Relaxed surfaces of La2Bi2O7 (Fd-3m)

Miller indices refer to the conventional cell with roughly a = 11.2 Å. A slab's termination, or an adsorbate's site, needn't be the most stable one. Unless it was free, the lattice is the bulk crystal's, which may come from another functional.

A (111) slab with H added as an adsorbate (Bi8HLa8O28), relaxed in RPBE with the first 32 atoms held:
45
Lattice="8.0281 0 0 -4.0141 6.9526 0 0 0 27.1111" pbc="T T F"
O 0.289 2.485 6.804
O 3.725 2.485 6.804
O 2.007 5.46 6.804
Bi 2.007 1.15 7.209
Bi -0.008 4.639 7.209
Bi 4.022 4.639 7.209
La 6.021 1.159 7.384
O -2.007 3.641 8.115
O -3.872 6.87 8.115
O -0.142 6.87 8.115
O 2.007 1.572 9.418
O 0.358 4.428 9.418
O 3.656 4.428 9.418
O 6.021 1.159 9.63
La 0 0 10.45
La 4.014 0 10.45
La -2.007 3.476 10.45
Bi 2.007 3.476 10.45
O -2.007 5.794 11.269
O 0.266 2.471 11.486
O 3.748 2.471 11.486
O 2.007 5.487 11.486
O 4.28 0.153 13.125
O 7.762 0.153 13.125
O 6.021 3.169 13.125
Bi 0 2.318 13.727
Bi 4.014 2.318 13.727
La -2.007 5.794 13.727
Bi 2.007 5.794 13.727
O 2.007 1.466 14.33
O 0.266 4.482 14.33
O 3.748 4.482 14.33
O -0.411 2.049 15.801
O 2.034 6.284 15.801
O 4.309 2.147 15.903
O -2.031 5.808 15.982
La 2.079 1.157 16.96
La 4.052 4.573 16.96
La -0.063 4.671 17.013
Bi 5.879 1.241 17.16
O 1.983 3.49 17.478
O 3.984 0.038 17.83
O 5.973 3.483 17.83
O -3.781 6.818 18.199
H -3.844 6.854 19.166

A (111) slab with H added as an adsorbate (Bi8HLa8O28), relaxed in RPBE with the first 30 atoms held:
45
Lattice="8.0281 0 0 -4.0141 6.9526 0 0 0 27.1111" pbc="T T F"
O 4.221 0.12 6.754
O 7.821 0.12 6.754
O 6.021 3.237 6.754
O 2.007 3.476 7.223
Bi 6.021 1.159 7.472
La 2.007 1.162 7.678
La 0.003 4.633 7.678
La 4.011 4.633 7.678
O -2.007 5.794 8.533
O -0.393 2.09 8.76
O 4.407 2.09 8.76
O 2.007 6.248 8.76
O 2.007 1.466 10.282
O 0.266 4.482 10.282
O 3.748 4.482 10.282
Bi 0 2.318 10.884
Bi 4.014 2.318 10.884
La -2.007 5.794 10.884
Bi 2.007 5.794 10.884
O 4.28 0.153 11.486
O 7.762 0.153 11.486
O 6.021 3.169 11.486
O 0.266 2.471 13.125
O 3.748 2.471 13.125
O 2.007 5.487 13.125
O -2.007 5.794 13.342
La 0 0 14.161
La 4.014 0 14.161
La -2.007 3.476 14.161
Bi 2.007 3.476 14.161
O 5.954 1.12 14.801
O 3.746 4.48 15.214
O 2.048 1.548 15.257
O 0.358 4.476 15.257
O 0.02 0.124 16.498
O -1.89 3.432 16.498
O -0.191 6.842 16.645
La 6.072 1.188 17.2
Bi 2.077 1.085 17.395
Bi 4.015 4.636 17.385
Bi -0.029 4.733 17.395
O 3.629 2.547 17.833
O 2.013 5.346 17.833
O 0 2.318 18.502
H 0.282 2.48 19.416

A (111) slab with OH added as an adsorbate (Bi8HLa8O29), relaxed in RPBE with the first 30 atoms held:
46
Lattice="8.0281 0 0 -4.0141 6.9526 0 0 0 27.1111" pbc="T T F"
O 4.221 0.12 6.754
O 7.821 0.12 6.754
O 6.021 3.237 6.754
O 2.007 3.476 7.223
Bi 6.021 1.159 7.472
La 2.007 1.162 7.678
La 0.003 4.633 7.678
La 4.011 4.633 7.678
O -2.007 5.794 8.533
O -0.393 2.09 8.76
O 4.407 2.09 8.76
O 2.007 6.248 8.76
O 2.007 1.466 10.282
O 0.266 4.482 10.282
O 3.748 4.482 10.282
Bi 0 2.318 10.884
Bi 4.014 2.318 10.884
La -2.007 5.794 10.884
Bi 2.007 5.794 10.884
O 4.28 0.153 11.486
O 7.762 0.153 11.486
O 6.021 3.169 11.486
O 0.266 2.471 13.125
O 3.748 2.471 13.125
O 2.007 5.487 13.125
O -2.007 5.794 13.342
La 0 0 14.161
La 4.014 0 14.161
La -2.007 3.476 14.161
Bi 2.007 3.476 14.161
O 6.02 1.098 14.922
O 2.008 1.533 15.153
O 0.318 4.474 15.229
O 3.699 4.475 15.226
O 6.022 3.473 16.556
O -3.642 6.839 16.573
O -0.376 6.833 16.576
Bi 2.007 1.12 17.338
La 6.018 1.224 17.251
Bi 0.009 4.67 17.413
Bi 4.009 4.671 17.409
O 2.008 5.619 17.656
O 0.397 2.371 17.879
O 3.619 2.374 17.865
O -1.994 6.708 19.045
H 1.937 0.273 19.865

A (111) slab with OH added as an adsorbate (Bi8HLa8O29), relaxed in RPBE with the first 30 atoms held:
46
Lattice="8.0281 0 0 -4.0141 6.9526 0 0 0 27.1111" pbc="T T F"
O 4.221 0.12 6.754
O 7.821 0.12 6.754
O 6.021 3.237 6.754
O 2.007 3.476 7.223
Bi 6.021 1.159 7.472
La 2.007 1.162 7.678
La 0.003 4.633 7.678
La 4.011 4.633 7.678
O -2.007 5.794 8.533
O -0.393 2.09 8.76
O 4.407 2.09 8.76
O 2.007 6.248 8.76
O 2.007 1.466 10.282
O 0.266 4.482 10.282
O 3.748 4.482 10.282
Bi 0 2.318 10.884
Bi 4.014 2.318 10.884
La -2.007 5.794 10.884
Bi 2.007 5.794 10.884
O 4.28 0.153 11.486
O 7.762 0.153 11.486
O 6.021 3.169 11.486
O 0.266 2.471 13.125
O 3.748 2.471 13.125
O 2.007 5.487 13.125
O -2.007 5.794 13.342
La 0 0 14.161
La 4.014 0 14.161
La -2.007 3.476 14.161
Bi 2.007 3.476 14.161
O 5.965 1.191 14.917
O 0.314 4.454 15.132
O 2.031 1.491 15.212
O 3.738 4.448 15.212
O 8.022 0.004 16.543
O -1.906 3.831 16.597
O -0.257 6.688 16.597
La 6.066 1.133 17.24
Bi -0.016 4.644 17.338
Bi 2.02 1.165 17.39
Bi 4.015 4.62 17.39
O 3.827 2.426 17.594
O 0.291 2.605 17.763
O 1.904 5.398 17.763
H -1.649 5.587 19.188
O -0.811 5.103 19.286
